Relaxed structures from a DFT study of NbCl4 adsorbed on Si-terminated NbSi2(10-12)

They can include metastable forms and reference structures, such as a clean host or a free molecule. Learned potentials proposed many of the starting structures, and made any amorphous part.

A slab (Cl4Nb28Si60), relaxed in rev-vdW-DF2 with the first 45 atoms held:
92
Lattice="14.3393 0 0 -4.658 10.7008 0 0 0 25" pbc="T T F"
Si 10.837 1.617 6
Si 6.56 2.243 6.037
Si -0.275 5.184 6
Si 9.787 5.81 6.037
Si 2.952 8.751 6
Si -1.325 9.377 6.037
Si 13.782 0.504 6.487
Si 2.67 4.071 6.487
Si 5.897 7.638 6.487
Nb 8.364 0.541 6.881
Si 4.105 1.081 6.863
Nb 11.592 4.108 6.881
Si 7.332 4.648 6.863
Nb 0.479 7.674 6.881
Si 10.559 8.215 6.863
Nb 0.284 2.986 7.313
Nb 3.511 6.553 7.313
Nb 6.738 10.12 7.313
Nb 1.702 0.082 7.744
Nb 4.929 3.648 7.744
Nb 8.156 7.215 7.744
Si 9.119 3.031 7.763
Si -1.993 6.598 7.763
Si 1.234 10.165 7.763
Si 12.238 1.901 8.138
Si 1.126 5.468 8.138
Si 4.353 9.035 8.138
Si 6.803 2.023 8.588
Si 2.526 2.649 8.626
Si 10.03 5.59 8.588
Si 5.753 6.216 8.626
Si -1.082 9.157 8.588
Si 8.981 9.783 8.626
Si 9.748 0.911 9.076
Si -1.364 4.478 9.076
Si 1.863 8.045 9.076
Nb 4.331 0.947 9.47
Si 0.071 1.487 9.451
Nb 7.558 4.514 9.47
Si 3.298 5.054 9.451
Nb 10.785 8.081 9.47
Si 6.525 8.621 9.451
Nb 10.589 3.393 9.901
Nb -0.523 6.96 9.901
Nb 2.704 10.526 9.901
Nb 11.995 0.497 10.307
Nb 0.894 4.057 10.311
Si 8.314 6.995 10.322
Nb 4.125 7.626 10.305
Si -2.783 10.556 10.347
Si 5.111 3.427 10.352
Si 8.215 2.301 10.74
Si 11.45 5.871 10.705
Si 0.335 9.431 10.712
Si 2.698 2.376 11.209
Si 12.833 3.069 11.178
Si 5.931 5.971 11.249
Si 1.708 6.648 11.174
Si 9.172 9.552 11.212
Si 4.941 10.216 11.17
Si 5.72 1.305 11.748
Si 8.963 4.88 11.67
Si -2.181 8.481 11.727
Nb 0.294 1.372 12.032
Nb 3.513 4.996 11.988
Nb 6.76 8.527 12.011
Si 10.464 1.879 12.208
Si -0.667 5.436 12.181
Si 2.618 9.014 12.162
Nb 9.829 7.338 12.402
Nb 3.353 0.206 12.535
Nb 6.585 3.772 12.525
Nb 0.072 7.954 12.825
Si 12.269 0.23 12.943
Nb 11.204 4.446 12.865
Nb 7.975 0.898 12.974
Si 1.165 3.742 12.957
Si 4.377 7.313 12.97
Si 7.504 6.29 13.098
Si 4.032 2.874 13.167
Si -3.783 9.778 13.197
Si 4.943 9.646 13.533
Si 12.807 2.588 13.581
Si 8.989 3.345 13.573
Si 1.607 6.068 13.567
Si -2.178 6.838 13.595
Si 1.074 10.132 13.604
Nb 5.35 1.584 14.859
Cl 3.079 0.549 15.078
Cl 6.181 3.956 15.066
Cl 7.793 1.246 15.484
Cl 5.056 1.722 17.187

A slab (Cl4Nb28Si60), relaxed in rev-vdW-DF2 with the first 45 atoms held:
92
Lattice="14.3393 0 0 -4.658 10.7008 0 0 0 25" pbc="T T F"
Si 10.837 1.617 6
Si 6.56 2.243 6.037
Si -0.275 5.184 6
Si 9.787 5.81 6.037
Si 2.952 8.751 6
Si -1.325 9.377 6.037
Si 13.782 0.504 6.487
Si 2.67 4.071 6.487
Si 5.897 7.638 6.487
Nb 8.364 0.541 6.881
Si 4.105 1.081 6.863
Nb 11.592 4.108 6.881
Si 7.332 4.648 6.863
Nb 0.479 7.674 6.881
Si 10.559 8.215 6.863
Nb 0.284 2.986 7.313
Nb 3.511 6.553 7.313
Nb 6.738 10.12 7.313
Nb 1.702 0.082 7.744
Nb 4.929 3.648 7.744
Nb 8.156 7.215 7.744
Si 9.119 3.031 7.763
Si -1.993 6.598 7.763
Si 1.234 10.165 7.763
Si 12.238 1.901 8.138
Si 1.126 5.468 8.138
Si 4.353 9.035 8.138
Si 6.803 2.023 8.588
Si 2.526 2.649 8.626
Si 10.03 5.59 8.588
Si 5.753 6.216 8.626
Si -1.082 9.157 8.588
Si 8.981 9.783 8.626
Si 9.748 0.911 9.076
Si -1.364 4.478 9.076
Si 1.863 8.045 9.076
Nb 4.331 0.947 9.47
Si 0.071 1.487 9.451
Nb 7.558 4.514 9.47
Si 3.298 5.054 9.451
Nb 10.785 8.081 9.47
Si 6.525 8.621 9.451
Nb 10.589 3.393 9.901
Nb -0.523 6.96 9.901
Nb 2.704 10.526 9.901
Nb 12.006 0.489 10.301
Si 5.072 3.422 10.309
Nb 0.888 4.061 10.323
Si 8.328 7.004 10.308
Nb 4.123 7.657 10.339
Si -2.797 10.558 10.31
Si 11.452 5.878 10.747
Si 0.34 9.437 10.713
Si 8.209 2.296 10.754
Si 2.735 2.441 11.249
Si 12.841 3.058 11.16
Si 5.94 6.017 11.241
Si 1.727 6.632 11.177
Si 9.193 9.569 11.233
Si 4.954 10.205 11.161
Si 5.738 1.331 11.713
Si 8.992 4.916 11.678
Si -2.179 8.467 11.7
Nb 0.32 1.374 12.026
Si 10.417 1.848 12.038
Nb 6.794 8.538 12.022
Nb 3.541 4.949 12.058
Si -0.658 5.472 12.228
Si 2.582 9.019 12.234
Nb 3.365 0.211 12.39
Nb 6.568 3.806 12.387
Nb 9.811 7.356 12.402
Si 12.239 0.367 12.94
Nb 11.242 4.394 12.934
Nb 0.068 8.019 12.871
Nb 8.028 0.859 12.993
Si 1.146 3.845 12.955
Si 4.412 7.419 12.97
Si 4.202 2.632 13.211
Si 7.422 6.227 13.174
Si -3.71 9.78 13.202
Si 8.747 3.343 13.54
Si 1.755 6.256 13.589
Si -2.194 6.888 13.598
Si 0.993 10.4 13.561
Si 13.131 2.708 13.691
Si 5.206 9.792 13.659
Nb 10.555 1.884 14.57
Cl 10.731 4.289 15.492
Cl 8.229 1.314 15.556
Cl 6.042 10.064 15.715
Cl 13.049 2.049 15.824

A slab (Cl4Nb28Si60), relaxed in rev-vdW-DF2 with the first 45 atoms held:
92
Lattice="14.3393 0 0 -4.658 10.7008 0 0 0 25" pbc="T T F"
Si 10.837 1.617 6
Si 6.56 2.243 6.037
Si -0.275 5.184 6
Si 9.787 5.81 6.037
Si 2.952 8.751 6
Si -1.325 9.377 6.037
Si 13.782 0.504 6.487
Si 2.67 4.071 6.487
Si 5.897 7.638 6.487
Nb 8.364 0.541 6.881
Si 4.105 1.081 6.863
Nb 11.592 4.108 6.881
Si 7.332 4.648 6.863
Nb 0.479 7.674 6.881
Si 10.559 8.215 6.863
Nb 0.284 2.986 7.313
Nb 3.511 6.553 7.313
Nb 6.738 10.12 7.313
Nb 1.702 0.082 7.744
Nb 4.929 3.648 7.744
Nb 8.156 7.215 7.744
Si 9.119 3.031 7.763
Si -1.993 6.598 7.763
Si 1.234 10.165 7.763
Si 12.238 1.901 8.138
Si 1.126 5.468 8.138
Si 4.353 9.035 8.138
Si 6.803 2.023 8.588
Si 2.526 2.649 8.626
Si 10.03 5.59 8.588
Si 5.753 6.216 8.626
Si -1.082 9.157 8.588
Si 8.981 9.783 8.626
Si 9.748 0.911 9.076
Si -1.364 4.478 9.076
Si 1.863 8.045 9.076
Nb 4.331 0.947 9.47
Si 0.071 1.487 9.451
Nb 7.558 4.514 9.47
Si 3.298 5.054 9.451
Nb 10.785 8.081 9.47
Si 6.525 8.621 9.451
Nb 10.589 3.393 9.901
Nb -0.523 6.96 9.901
Nb 2.704 10.526 9.901
Nb 11.994 0.492 10.316
Si 5.099 3.424 10.323
Si 8.306 6.986 10.311
Nb 4.119 7.621 10.327
Si -2.82 10.549 10.317
Nb 0.903 4.083 10.416
Si 8.218 2.307 10.73
Si 11.404 5.871 10.7
Si 0.335 9.439 10.749
Si 2.825 2.412 11.103
Si 12.849 3.085 11.217
Si 5.973 5.989 11.22
Si 1.768 6.718 11.186
Si 9.18 9.562 11.242
Si 4.956 10.208 11.159
Si 5.746 1.308 11.678
Si 8.928 4.911 11.685
Si -2.159 8.467 11.725
Nb 3.574 4.934 12.025
Nb 6.776 8.49 12.006
Nb 0.284 1.348 12.051
Si -0.825 5.469 12.121
Si 2.554 9.012 12.108
Si 10.434 1.924 12.224
Nb 3.318 0.235 12.412
Nb 6.579 3.777 12.412
Nb 9.801 7.342 12.394
Si 12.199 0.255 12.943
Nb 7.967 0.888 12.937
Nb 11.161 4.462 12.891
Nb 0.116 8.023 12.932
Si 4.399 7.316 13.039
Si 1.777 3.15 13.182
Si 1.286 5.47 13.154
Si 7.371 6.215 13.215
Si -3.707 9.746 13.215
Si 4.242 2.637 13.268
Si 5.07 9.61 13.524
Si 12.756 2.58 13.606
Si 8.881 3.38 13.594
Si -2.249 6.871 13.605
Si 0.768 10.516 13.782
Nb 2.809 9.214 14.713
Cl 1.212 7.31 15.146
Cl 8.343 0.828 15.436
Cl 0.728 10.518 16.015
Cl 3.925 8.406 16.66
